Relaxed structures from a DFT study of an adlayer of dmbd on Ru(10-15)

They can include metastable forms and reference structures, such as a clean host or a free molecule. Learned potentials proposed many of the starting structures, and made any amorphous part.

A slab (C6H10Ru80), relaxed in rev-vdW-DF2 with the first 40 atoms held:
96
Lattice="12.5651 0 0 -1.1695 10.7792 0 0 0 27.5" pbc="T T F"
Ru 6.883 0.747 6
Ru 6.591 3.442 6
Ru 6.299 6.136 6
Ru 6.006 8.831 6
Ru 0.308 0.034 6.134
Ru 0.016 2.728 6.134
Ru -0.276 5.423 6.134
Ru -0.569 8.118 6.134
Ru 4.544 1.856 6.803
Ru 4.252 4.551 6.803
Ru 3.96 7.246 6.803
Ru 3.667 9.941 6.803
Ru 10.535 1.143 6.937
Ru 10.242 3.838 6.937
Ru 9.95 6.533 6.937
Ru 9.657 9.227 6.937
Ru 2.498 0.271 7.607
Ru 2.205 2.966 7.607
Ru 1.913 5.661 7.607
Ru 1.621 8.355 7.607
Ru 8.196 2.252 7.741
Ru 7.903 4.947 7.741
Ru 7.611 7.642 7.741
Ru 7.318 10.337 7.741
Ru 0.159 1.381 8.41
Ru -0.134 4.075 8.41
Ru -0.426 6.77 8.41
Ru -0.718 9.465 8.41
Ru 6.149 0.667 8.544
Ru 5.857 3.362 8.544
Ru 5.564 6.057 8.544
Ru 5.272 8.752 8.544
Ru 10.385 2.49 9.214
Ru 10.092 5.185 9.214
Ru 9.8 7.88 9.214
Ru 9.508 10.574 9.214
Ru 3.81 1.777 9.348
Ru 3.518 4.471 9.348
Ru 3.225 7.166 9.348
Ru 2.933 9.861 9.348
Ru 8.348 0.908 10.009
Ru 8.058 3.6 10.011
Ru 7.764 6.293 10.005
Ru 7.472 8.991 10.008
Ru 1.764 0.191 10.118
Ru 1.473 2.883 10.122
Ru 1.183 5.58 10.115
Ru 0.887 8.276 10.112
Ru 6.003 2.015 10.793
Ru 5.711 4.71 10.794
Ru 5.419 7.406 10.794
Ru 5.127 10.1 10.793
Ru 11.677 3.999 10.945
Ru 11.104 9.39 10.931
Ru 11.97 1.299 10.952
Ru 11.389 6.683 10.953
Ru 3.923 0.428 11.646
Ru 3.631 3.119 11.647
Ru 3.346 5.811 11.643
Ru 3.056 8.508 11.644
Ru 9.629 2.408 11.739
Ru 9.336 5.106 11.734
Ru 9.053 7.804 11.709
Ru 8.76 10.496 11.719
Ru 1.568 1.528 12.336
Ru 1.283 4.233 12.328
Ru 1.037 6.922 12.314
Ru 0.712 9.608 12.317
Ru 7.549 0.821 12.471
Ru 7.255 3.516 12.472
Ru 6.965 6.208 12.467
Ru 6.67 8.908 12.469
Ru 11.874 2.68 13.091
Ru 11.62 5.361 13.123
Ru 11.329 8.025 13.144
Ru 11.038 10.737 13.145
Ru 5.32 1.94 13.229
Ru 5.03 4.636 13.231
Ru 4.743 7.331 13.23
Ru 4.447 10.026 13.228
H 8.482 8.509 14.859
H 8.851 6.793 15.086
C 11.502 6.913 15.073
C 10.604 8.053 15.146
H 9.23 10.449 15.123
C 11.161 9.406 15.246
C 10.316 10.572 15.155
H 11.022 5.934 15.291
C 9.136 7.808 15.398
H -0.052 6.985 15.476
H 0.736 8.932 15.459
H 11.812 0.676 15.716
H 0.32 10.635 15.706
C -0.031 9.606 15.864
H 8.93 7.913 16.48
H -0.1 9.427 16.953

A slab (C6H10Ru80), relaxed in rev-vdW-DF2 with the first 40 atoms held:
96
Lattice="12.5651 0 0 -1.1695 10.7792 0 0 0 27.5" pbc="T T F"
Ru 6.883 0.747 6
Ru 6.591 3.442 6
Ru 6.299 6.136 6
Ru 6.006 8.831 6
Ru 0.308 0.034 6.134
Ru 0.016 2.728 6.134
Ru -0.276 5.423 6.134
Ru -0.569 8.118 6.134
Ru 4.544 1.856 6.803
Ru 4.252 4.551 6.803
Ru 3.96 7.246 6.803
Ru 3.667 9.941 6.803
Ru 10.535 1.143 6.937
Ru 10.242 3.838 6.937
Ru 9.95 6.533 6.937
Ru 9.657 9.227 6.937
Ru 2.498 0.271 7.607
Ru 2.205 2.966 7.607
Ru 1.913 5.661 7.607
Ru 1.621 8.355 7.607
Ru 8.196 2.252 7.741
Ru 7.903 4.947 7.741
Ru 7.611 7.642 7.741
Ru 7.318 10.337 7.741
Ru 0.159 1.381 8.41
Ru -0.134 4.075 8.41
Ru -0.426 6.77 8.41
Ru -0.718 9.465 8.41
Ru 6.149 0.667 8.544
Ru 5.857 3.362 8.544
Ru 5.564 6.057 8.544
Ru 5.272 8.752 8.544
Ru 10.385 2.49 9.214
Ru 10.092 5.185 9.214
Ru 9.8 7.88 9.214
Ru 9.508 10.574 9.214
Ru 3.81 1.777 9.348
Ru 3.518 4.471 9.348
Ru 3.225 7.166 9.348
Ru 2.933 9.861 9.348
Ru 8.346 0.91 10.009
Ru 8.057 3.602 10.011
Ru 7.765 6.293 10.012
Ru 7.47 8.989 10.008
Ru 1.763 0.197 10.115
Ru 1.472 2.888 10.12
Ru 1.179 5.584 10.119
Ru 0.891 8.278 10.116
Ru 6.004 2.017 10.795
Ru 5.711 4.711 10.796
Ru 5.418 7.406 10.794
Ru 5.125 10.101 10.795
Ru 11.972 1.293 10.916
Ru 11.381 6.695 10.947
Ru 11.097 9.368 10.941
Ru 11.677 3.99 10.956
Ru 3.926 0.427 11.648
Ru 3.632 3.121 11.647
Ru 3.341 5.815 11.644
Ru 3.049 8.509 11.647
Ru 9.642 2.404 11.723
Ru 9.34 5.105 11.741
Ru 9.038 7.8 11.732
Ru 8.748 10.492 11.704
Ru 1.58 1.549 12.318
Ru 1.288 4.237 12.326
Ru 0.986 6.928 12.327
Ru 0.732 9.623 12.308
Ru 7.545 0.821 12.472
Ru 7.257 3.517 12.473
Ru 6.965 6.213 12.473
Ru 6.668 8.904 12.472
Ru 11.909 2.649 13.142
Ru 11.601 5.373 13.093
Ru 11.327 8.053 13.127
Ru 11.004 10.724 13.135
Ru 5.322 1.942 13.23
Ru 5.029 4.635 13.231
Ru 4.736 7.331 13.23
Ru 4.446 10.027 13.231
H 9.637 0.051 14.85
C 10.804 9.486 15.001
H 9.437 1.788 15.095
C 12.456 0.06 15.242
C 11.509 1.169 15.182
H 9.757 9.245 15.205
H 1.776 1.163 15.336
C 11.937 2.547 15.289
H 11.508 8.693 15.337
C 10.031 0.915 15.402
H 0.765 10.184 15.478
H 0.387 2.762 15.632
C 1.3 0.261 15.749
H 11.189 3.244 15.686
H 9.858 0.741 16.48
H 1.293 0.353 16.85

A slab (C6H10Ru80), relaxed in rev-vdW-DF2 with the first 40 atoms held:
96
Lattice="12.5651 0 0 -1.1695 10.7792 0 0 0 27.5" pbc="T T F"
Ru 6.883 0.747 6
Ru 6.591 3.442 6
Ru 6.299 6.136 6
Ru 6.006 8.831 6
Ru 0.308 0.034 6.134
Ru 0.016 2.728 6.134
Ru -0.276 5.423 6.134
Ru -0.569 8.118 6.134
Ru 4.544 1.856 6.803
Ru 4.252 4.551 6.803
Ru 3.96 7.246 6.803
Ru 3.667 9.941 6.803
Ru 10.535 1.143 6.937
Ru 10.242 3.838 6.937
Ru 9.95 6.533 6.937
Ru 9.657 9.227 6.937
Ru 2.498 0.271 7.607
Ru 2.205 2.966 7.607
Ru 1.913 5.661 7.607
Ru 1.621 8.355 7.607
Ru 8.196 2.252 7.741
Ru 7.903 4.947 7.741
Ru 7.611 7.642 7.741
Ru 7.318 10.337 7.741
Ru 0.159 1.381 8.41
Ru -0.134 4.075 8.41
Ru -0.426 6.77 8.41
Ru -0.718 9.465 8.41
Ru 6.149 0.667 8.544
Ru 5.857 3.362 8.544
Ru 5.564 6.057 8.544
Ru 5.272 8.752 8.544
Ru 10.385 2.49 9.214
Ru 10.092 5.185 9.214
Ru 9.8 7.88 9.214
Ru 9.508 10.574 9.214
Ru 3.81 1.777 9.348
Ru 3.518 4.471 9.348
Ru 3.225 7.166 9.348
Ru 2.933 9.861 9.348
Ru 8.347 0.905 10.019
Ru 8.052 3.601 10.014
Ru 7.763 6.295 10.01
Ru 7.472 8.987 10.015
Ru 1.764 0.191 10.11
Ru 1.468 2.886 10.109
Ru 1.183 5.582 10.112
Ru 0.893 8.274 10.114
Ru 5.998 2.009 10.777
Ru 5.705 4.707 10.794
Ru 5.416 7.408 10.787
Ru 5.126 10.097 10.767
Ru 11.968 1.297 10.933
Ru 11.676 3.996 10.931
Ru 11.386 6.691 10.934
Ru 11.091 9.384 10.935
Ru 3.925 0.426 11.622
Ru 3.623 3.13 11.614
Ru 9.618 2.407 11.747
Ru 9.33 5.102 11.749
Ru 3.349 5.814 11.662
Ru 9.044 7.799 11.745
Ru 3.059 8.528 11.658
Ru 8.747 10.492 11.744
Ru 1.574 1.535 12.319
Ru 1.284 4.229 12.325
Ru 0.993 6.923 12.329
Ru 0.703 9.617 12.322
Ru 7.557 0.809 12.46
Ru 7.286 3.521 12.454
Ru 6.963 6.199 12.47
Ru 6.674 8.895 12.469
Ru 11.884 2.652 13.076
Ru 11.593 5.349 13.076
Ru 11.307 8.047 13.079
Ru 11.016 10.741 13.081
Ru 4.746 7.318 13.219
Ru 5.272 1.943 13.279
Ru 5.021 4.665 13.261
Ru 4.407 10.017 13.29
H 3.056 1.31 15.137
C 5.032 3.167 15.128
C 5.158 0.666 15.341
H 7.919 1.322 15.262
C 5.828 1.962 15.333
H 7.68 3.071 15.404
H 3.98 3.176 15.428
H 5.565 4.106 15.4
C 4.734 10.205 15.411
H 2.113 10.36 15.409
C 3.677 0.575 15.667
C 7.281 2.095 15.719
H 5.799 10.242 15.653
H 4.215 9.367 15.89
H 3.54 0.731 16.753
H 7.389 2.015 16.817

A slab (C6H10Ru80), relaxed in rev-vdW-DF2 with the first 40 atoms held:
96
Lattice="12.5651 0 0 -1.1695 10.7792 0 0 0 27.5" pbc="T T F"
Ru 6.883 0.747 6
Ru 6.591 3.442 6
Ru 6.299 6.136 6
Ru 6.006 8.831 6
Ru 0.308 0.034 6.134
Ru 0.016 2.728 6.134
Ru -0.276 5.423 6.134
Ru -0.569 8.118 6.134
Ru 4.544 1.856 6.803
Ru 4.252 4.551 6.803
Ru 3.96 7.246 6.803
Ru 3.667 9.941 6.803
Ru 10.535 1.143 6.937
Ru 10.242 3.838 6.937
Ru 9.95 6.533 6.937
Ru 9.657 9.227 6.937
Ru 2.498 0.271 7.607
Ru 2.205 2.966 7.607
Ru 1.913 5.661 7.607
Ru 1.621 8.355 7.607
Ru 8.196 2.252 7.741
Ru 7.903 4.947 7.741
Ru 7.611 7.642 7.741
Ru 7.318 10.337 7.741
Ru 0.159 1.381 8.41
Ru -0.134 4.075 8.41
Ru -0.426 6.77 8.41
Ru -0.718 9.465 8.41
Ru 6.149 0.667 8.544
Ru 5.857 3.362 8.544
Ru 5.564 6.057 8.544
Ru 5.272 8.752 8.544
Ru 10.385 2.49 9.214
Ru 10.092 5.185 9.214
Ru 9.8 7.88 9.214
Ru 9.508 10.574 9.214
Ru 3.81 1.777 9.348
Ru 3.518 4.471 9.348
Ru 3.225 7.166 9.348
Ru 2.933 9.861 9.348
Ru 8.347 0.902 10.004
Ru 8.053 3.6 10.005
Ru 7.761 6.299 10.005
Ru 7.474 8.991 10.01
Ru 1.771 0.193 10.116
Ru 1.474 2.888 10.119
Ru 1.182 5.579 10.12
Ru 0.893 8.274 10.115
Ru 6.003 2.016 10.794
Ru 5.708 4.71 10.794
Ru 5.42 7.405 10.793
Ru 5.127 10.101 10.795
Ru 11.688 3.994 10.923
Ru 11.382 6.684 10.947
Ru 11.09 9.383 10.947
Ru 11.964 1.303 10.952
Ru 3.932 0.424 11.644
Ru 3.633 3.121 11.649
Ru 3.34 5.815 11.65
Ru 3.053 8.512 11.644
Ru 9.621 2.414 11.713
Ru 9.336 5.094 11.71
Ru 9.045 7.793 11.744
Ru 8.751 10.497 11.743
Ru 1.597 1.515 12.319
Ru 1.307 4.238 12.311
Ru 1.009 6.942 12.319
Ru 0.71 9.619 12.315
Ru 7.55 0.82 12.47
Ru 7.252 3.515 12.469
Ru 6.963 6.211 12.469
Ru 6.672 8.904 12.472
Ru 11.892 2.663 13.133
Ru 11.587 5.342 13.133
Ru 11.318 8.059 13.088
Ru 11.034 10.717 13.088
Ru 5.324 1.94 13.23
Ru 5.031 4.638 13.231
Ru 4.736 7.331 13.23
Ru 4.448 10.025 13.232
H 8.823 4.551 14.924
H 9.187 2.365 15.026
C -0.007 2.562 15.202
C 11.236 3.103 15.229
C 10.99 4.553 15.219
C -0.515 5.511 15.246
H 0.871 3.194 15.352
H 0.516 5.205 15.438
H 9.502 6.116 15.406
H 10.375 1.135 15.491
C 9.594 5.03 15.547
H 0.127 1.539 15.569
C 10.095 2.19 15.622
H 11.811 6.507 15.632
H 9.36 4.798 16.603
H 9.837 2.348 16.685

A slab (C6H10Ru80), relaxed in rev-vdW-DF2 with the first 40 atoms held:
96
Lattice="12.5651 0 0 -1.1695 10.7792 0 0 0 27.5" pbc="T T F"
Ru 6.883 0.747 6
Ru 6.591 3.442 6
Ru 6.299 6.136 6
Ru 6.006 8.831 6
Ru 0.308 0.034 6.134
Ru 0.016 2.728 6.134
Ru -0.276 5.423 6.134
Ru -0.569 8.118 6.134
Ru 4.544 1.856 6.803
Ru 4.252 4.551 6.803
Ru 3.96 7.246 6.803
Ru 3.667 9.941 6.803
Ru 10.535 1.143 6.937
Ru 10.242 3.838 6.937
Ru 9.95 6.533 6.937
Ru 9.657 9.227 6.937
Ru 2.498 0.271 7.607
Ru 2.205 2.966 7.607
Ru 1.913 5.661 7.607
Ru 1.621 8.355 7.607
Ru 8.196 2.252 7.741
Ru 7.903 4.947 7.741
Ru 7.611 7.642 7.741
Ru 7.318 10.337 7.741
Ru 0.159 1.381 8.41
Ru -0.134 4.075 8.41
Ru -0.426 6.77 8.41
Ru -0.718 9.465 8.41
Ru 6.149 0.667 8.544
Ru 5.857 3.362 8.544
Ru 5.564 6.057 8.544
Ru 5.272 8.752 8.544
Ru 10.385 2.49 9.214
Ru 10.092 5.185 9.214
Ru 9.8 7.88 9.214
Ru 9.508 10.574 9.214
Ru 3.81 1.777 9.348
Ru 3.518 4.471 9.348
Ru 3.225 7.166 9.348
Ru 2.933 9.861 9.348
Ru 8.348 0.908 10.008
Ru 8.056 3.601 10.01
Ru 7.763 6.293 10.007
Ru 7.468 8.991 10.006
Ru 1.767 0.193 10.113
Ru 1.476 2.884 10.119
Ru 1.183 5.584 10.12
Ru 0.89 8.274 10.114
Ru 6.002 2.015 10.794
Ru 5.71 4.711 10.795
Ru 5.419 7.405 10.795
Ru 5.127 10.099 10.794
Ru 11.971 1.296 10.942
Ru 11.673 3.992 10.94
Ru 11.385 6.692 10.943
Ru 11.108 9.382 10.944
Ru 3.931 0.43 11.645
Ru 3.632 3.122 11.646
Ru 3.34 5.814 11.648
Ru 3.056 8.507 11.644
Ru 9.626 2.404 11.737
Ru 9.332 5.103 11.736
Ru 9.043 7.797 11.716
Ru 8.754 10.492 11.719
Ru 1.582 1.533 12.324
Ru 1.277 4.228 12.326
Ru 1 6.924 12.323
Ru 0.75 9.627 12.303
Ru 7.549 0.821 12.47
Ru 7.256 3.515 12.472
Ru 6.963 6.209 12.47
Ru 6.672 8.906 12.472
Ru 11.874 2.659 13.086
Ru 11.583 5.336 13.084
Ru 11.325 8.042 13.139
Ru 11.048 10.746 13.141
Ru 5.322 1.942 13.231
Ru 5.027 4.635 13.231
Ru 4.742 7.331 13.232
Ru 4.448 10.027 13.229
H 9.437 8.205 15.038
C 10.442 7.775 15.077
H 9.343 10.242 15.159
C 10.304 10.765 15.154
C 11.595 8.583 15.326
C -1.035 10.051 15.325
H 10.46 6.738 15.433
H 1.104 10.512 15.37
H 1.192 8.284 15.49
H 11.425 1.004 15.557
H 1.209 1.108 15.715
H 0.214 6.838 15.796
C 1.332 0.026 15.859
C 0.251 7.927 15.934
H 0.277 10.612 16.942
H 0.293 8.136 17.018

A slab (C12H20Ru80), relaxed in rev-vdW-DF2 with the first 40 atoms held:
112
Lattice="12.5651 0 0 -1.1695 10.7792 0 0 0 27.5" pbc="T T F"
Ru 6.883 0.747 6
Ru 6.591 3.442 6
Ru 6.299 6.136 6
Ru 6.006 8.831 6
Ru 0.308 0.034 6.134
Ru 0.016 2.728 6.134
Ru -0.276 5.423 6.134
Ru -0.569 8.118 6.134
Ru 4.544 1.856 6.803
Ru 4.252 4.551 6.803
Ru 3.96 7.246 6.803
Ru 3.667 9.941 6.803
Ru 10.535 1.143 6.937
Ru 10.242 3.838 6.937
Ru 9.95 6.533 6.937
Ru 9.657 9.227 6.937
Ru 2.498 0.271 7.607
Ru 2.205 2.966 7.607
Ru 1.913 5.661 7.607
Ru 1.621 8.355 7.607
Ru 8.196 2.252 7.741
Ru 7.903 4.947 7.741
Ru 7.611 7.642 7.741
Ru 7.318 10.337 7.741
Ru 0.159 1.381 8.41
Ru -0.134 4.075 8.41
Ru -0.426 6.77 8.41
Ru -0.718 9.465 8.41
Ru 6.149 0.667 8.544
Ru 5.857 3.362 8.544
Ru 5.564 6.057 8.544
Ru 5.272 8.752 8.544
Ru 10.385 2.49 9.214
Ru 10.092 5.185 9.214
Ru 9.8 7.88 9.214
Ru 9.508 10.574 9.214
Ru 3.81 1.777 9.348
Ru 3.518 4.471 9.348
Ru 3.225 7.166 9.348
Ru 2.933 9.861 9.348
Ru 8.347 0.908 10.015
Ru 8.056 3.6 10.015
Ru 7.763 6.293 10.004
Ru 7.472 8.987 10.012
Ru 1.76 0.189 10.12
Ru 1.466 2.881 10.12
Ru 1.183 5.58 10.117
Ru 0.89 8.274 10.116
Ru 5.998 2.008 10.773
Ru 5.708 4.707 10.792
Ru 5.418 7.408 10.784
Ru 5.127 10.098 10.768
Ru 11.681 4 10.939
Ru 11.108 9.392 10.935
Ru 11.972 1.294 10.951
Ru 11.396 6.687 10.951
Ru 3.922 0.429 11.626
Ru 3.622 3.128 11.617
Ru 9.621 2.408 11.741
Ru 9.332 5.104 11.739
Ru 3.353 5.811 11.658
Ru 9.052 7.803 11.707
Ru 3.065 8.524 11.655
Ru 8.753 10.495 11.717
Ru 1.561 1.53 12.34
Ru 1.281 4.232 12.334
Ru 1.038 6.922 12.326
Ru 0.713 9.603 12.326
Ru 7.568 0.813 12.452
Ru 7.289 3.525 12.451
Ru 6.964 6.197 12.464
Ru 6.676 8.896 12.463
Ru 11.867 2.678 13.086
Ru 11.614 5.36 13.117
Ru 11.311 8.018 13.144
Ru 11.025 10.729 13.147
Ru 4.752 7.319 13.217
Ru 5.286 1.947 13.279
Ru 5.022 4.669 13.261
Ru 4.428 10.022 13.285
H 8.337 8.38 14.771
H 9.031 10.358 14.929
H 8.76 6.676 14.984
C 5.088 3.179 15.127
C 11.415 6.892 15.064
C 10.468 7.996 15.097
C 10.105 10.512 15.074
H 3.186 1.249 15.23
H 8.048 1.44 15.183
C 10.967 9.368 15.238
C 5.315 0.688 15.341
C 5.936 2.006 15.306
H 7.752 3.18 15.307
H 10.962 5.893 15.254
C 9.005 7.696 15.317
H 5.594 4.14 15.377
C 4.927 10.247 15.376
H 4.048 3.152 15.468
H -0.163 6.995 15.518
H 2.338 10.313 15.497
H 6.004 10.317 15.549
C 7.394 2.195 15.649
H 0.521 8.968 15.638
C 3.86 0.544 15.737
H 11.513 0.621 15.671
H 4.468 9.404 15.905
H 0.012 10.648 15.896
C -0.304 9.601 15.99
H 8.775 7.781 16.396
H 7.535 2.136 16.744
H 3.761 0.696 16.829
H -0.465 9.384 17.063

A slab (C12H20Ru80), relaxed in rev-vdW-DF2 with the first 40 atoms held:
112
Lattice="12.5651 0 0 -1.1695 10.7792 0 0 0 27.5" pbc="T T F"
Ru 6.883 0.747 6
Ru 6.591 3.442 6
Ru 6.299 6.136 6
Ru 6.006 8.831 6
Ru 0.308 0.034 6.134
Ru 0.016 2.728 6.134
Ru -0.276 5.423 6.134
Ru -0.569 8.118 6.134
Ru 4.544 1.856 6.803
Ru 4.252 4.551 6.803
Ru 3.96 7.246 6.803
Ru 3.667 9.941 6.803
Ru 10.535 1.143 6.937
Ru 10.242 3.838 6.937
Ru 9.95 6.533 6.937
Ru 9.657 9.227 6.937
Ru 2.498 0.271 7.607
Ru 2.205 2.966 7.607
Ru 1.913 5.661 7.607
Ru 1.621 8.355 7.607
Ru 8.196 2.252 7.741
Ru 7.903 4.947 7.741
Ru 7.611 7.642 7.741
Ru 7.318 10.337 7.741
Ru 0.159 1.381 8.41
Ru -0.134 4.075 8.41
Ru -0.426 6.77 8.41
Ru -0.718 9.465 8.41
Ru 6.149 0.667 8.544
Ru 5.857 3.362 8.544
Ru 5.564 6.057 8.544
Ru 5.272 8.752 8.544
Ru 10.385 2.49 9.214
Ru 10.092 5.185 9.214
Ru 9.8 7.88 9.214
Ru 9.508 10.574 9.214
Ru 3.81 1.777 9.348
Ru 3.518 4.471 9.348
Ru 3.225 7.166 9.348
Ru 2.933 9.861 9.348
Ru 8.348 0.903 10.022
Ru 8.052 3.6 10.015
Ru 7.761 6.3 10.012
Ru 7.473 8.988 10.019
Ru 1.76 0.194 10.116
Ru 1.469 2.888 10.113
Ru 1.179 5.588 10.116
Ru 0.891 8.277 10.122
Ru 6 2.01 10.775
Ru 5.706 4.707 10.793
Ru 5.42 7.41 10.786
Ru 5.129 10.097 10.767
Ru 11.966 1.304 10.944
Ru 11.683 3.982 10.938
Ru 11.391 6.685 10.917
Ru 11.094 9.38 10.955
Ru 3.927 0.427 11.62
Ru 3.624 3.129 11.613
Ru 9.614 2.409 11.737
Ru 9.327 5.101 11.711
Ru 3.349 5.814 11.662
Ru 9.057 7.794 11.727
Ru 3.059 8.528 11.658
Ru 8.75 10.495 11.744
Ru 1.563 1.54 12.324
Ru 1.317 4.235 12.31
Ru 0.998 6.939 12.324
Ru 0.709 9.628 12.325
Ru 7.559 0.811 12.463
Ru 7.282 3.52 12.457
Ru 6.959 6.199 12.473
Ru 6.675 8.896 12.473
Ru 11.906 2.662 13.123
Ru 11.594 5.334 13.131
Ru 11.331 8.043 13.143
Ru 11.021 10.764 13.092
Ru 4.746 7.32 13.219
Ru 5.271 1.944 13.281
Ru 5.022 4.665 13.262
Ru 4.408 10.017 13.293
H 9.069 5.507 14.865
C 11.383 4.109 14.998
H 3.033 1.285 15.122
C 4.993 3.159 15.127
H 8.905 7.24 15.144
H 10.334 3.888 15.213
C 11.894 5.454 15.233
C 10.966 6.581 15.187
C 5.139 0.659 15.339
H 7.897 1.345 15.307
C 5.797 1.961 15.341
H 12.072 3.301 15.331
H 1.238 6.517 15.316
C 11.421 7.95 15.292
H 7.632 3.091 15.444
H 3.937 3.157 15.414
H 5.511 4.104 15.411
C 9.487 6.352 15.43
C 4.724 10.203 15.416
H 2.104 10.337 15.392
H 1.359 4.757 15.456
H -0.118 8.144 15.617
C 3.657 0.554 15.657
C 0.744 5.627 15.734
H 10.695 8.661 15.706
H 5.787 10.248 15.662
C 7.242 2.108 15.755
H 4.209 9.363 15.898
H 9.327 6.163 16.508
H 3.512 0.705 16.743
H 0.747 5.718 16.837
H 7.33 2.031 16.855

A slab (C12H20Ru80), relaxed in rev-vdW-DF2 with the first 40 atoms held:
112
Lattice="12.5651 0 0 -1.1695 10.7792 0 0 0 27.5" pbc="T T F"
Ru 6.883 0.747 6
Ru 6.591 3.442 6
Ru 6.299 6.136 6
Ru 6.006 8.831 6
Ru 0.308 0.034 6.134
Ru 0.016 2.728 6.134
Ru -0.276 5.423 6.134
Ru -0.569 8.118 6.134
Ru 4.544 1.856 6.803
Ru 4.252 4.551 6.803
Ru 3.96 7.246 6.803
Ru 3.667 9.941 6.803
Ru 10.535 1.143 6.937
Ru 10.242 3.838 6.937
Ru 9.95 6.533 6.937
Ru 9.657 9.227 6.937
Ru 2.498 0.271 7.607
Ru 2.205 2.966 7.607
Ru 1.913 5.661 7.607
Ru 1.621 8.355 7.607
Ru 8.196 2.252 7.741
Ru 7.903 4.947 7.741
Ru 7.611 7.642 7.741
Ru 7.318 10.337 7.741
Ru 0.159 1.381 8.41
Ru -0.134 4.075 8.41
Ru -0.426 6.77 8.41
Ru -0.718 9.465 8.41
Ru 6.149 0.667 8.544
Ru 5.857 3.362 8.544
Ru 5.564 6.057 8.544
Ru 5.272 8.752 8.544
Ru 10.385 2.49 9.214
Ru 10.092 5.185 9.214
Ru 9.8 7.88 9.214
Ru 9.508 10.574 9.214
Ru 3.81 1.777 9.348
Ru 3.518 4.471 9.348
Ru 3.225 7.166 9.348
Ru 2.933 9.861 9.348
Ru 8.346 0.902 10.005
Ru 8.054 3.597 10.01
Ru 7.759 6.299 10.015
Ru 7.47 8.991 10.017
Ru 1.771 0.194 10.117
Ru 1.477 2.887 10.123
Ru 1.178 5.577 10.119
Ru 0.885 8.274 10.112
Ru 6.003 2.02 10.785
Ru 5.71 4.707 10.764
Ru 5.416 7.399 10.774
Ru 5.124 10.098 10.793
Ru 11.691 3.995 10.923
Ru 11.384 6.68 10.946
Ru 11.091 9.384 10.942
Ru 11.969 1.305 10.951
Ru 3.342 5.815 11.624
Ru 3.041 8.519 11.611
Ru 3.939 0.424 11.657
Ru 9.622 2.416 11.714
Ru 3.643 3.139 11.661
Ru 9.333 5.095 11.711
Ru 9.036 7.792 11.749
Ru 8.745 10.496 11.75
Ru 1.597 1.514 12.327
Ru 1.311 4.235 12.315
Ru 1.007 6.943 12.317
Ru 0.706 9.618 12.319
Ru 7.549 0.81 12.47
Ru 7.253 3.505 12.467
Ru 6.971 6.201 12.459
Ru 6.7 8.911 12.458
Ru 11.887 2.658 13.132
Ru 11.593 5.338 13.137
Ru 11.311 8.057 13.083
Ru 11.031 10.715 13.082
Ru 5.333 1.929 13.219
Ru 5.003 4.631 13.295
Ru 4.683 7.337 13.281
Ru 4.436 10.057 13.261
H 8.811 4.545 14.873
H 9.134 2.346 14.988
H 2.468 6.654 15.141
C 4.4 8.561 15.12
C -0.055 2.492 15.209
C 11.194 3.05 15.214
C 10.968 4.503 15.206
C -0.527 5.449 15.258
C 4.584 6.065 15.34
H 7.321 6.794 15.271
C 5.221 7.377 15.339
H 10.3 1.095 15.448
H 0.828 3.109 15.39
C 5.356 4.84 15.412
H 2.753 4.928 15.407
H 9.516 6.087 15.399
H 3.343 8.549 15.405
H 7.042 8.534 15.436
H 4.906 9.514 15.399
C 9.576 4.997 15.524
H 0.492 5.119 15.464
H 0.056 1.462 15.565
C 10.035 2.153 15.591
H 6.421 4.903 15.647
C 3.109 5.936 15.671
H 11.808 6.442 15.657
C 6.666 7.543 15.739
H 4.861 3.996 15.908
H 9.32 4.751 16.572
H 9.772 2.303 16.655
H 2.965 6.081 16.758
H 6.771 7.45 16.836
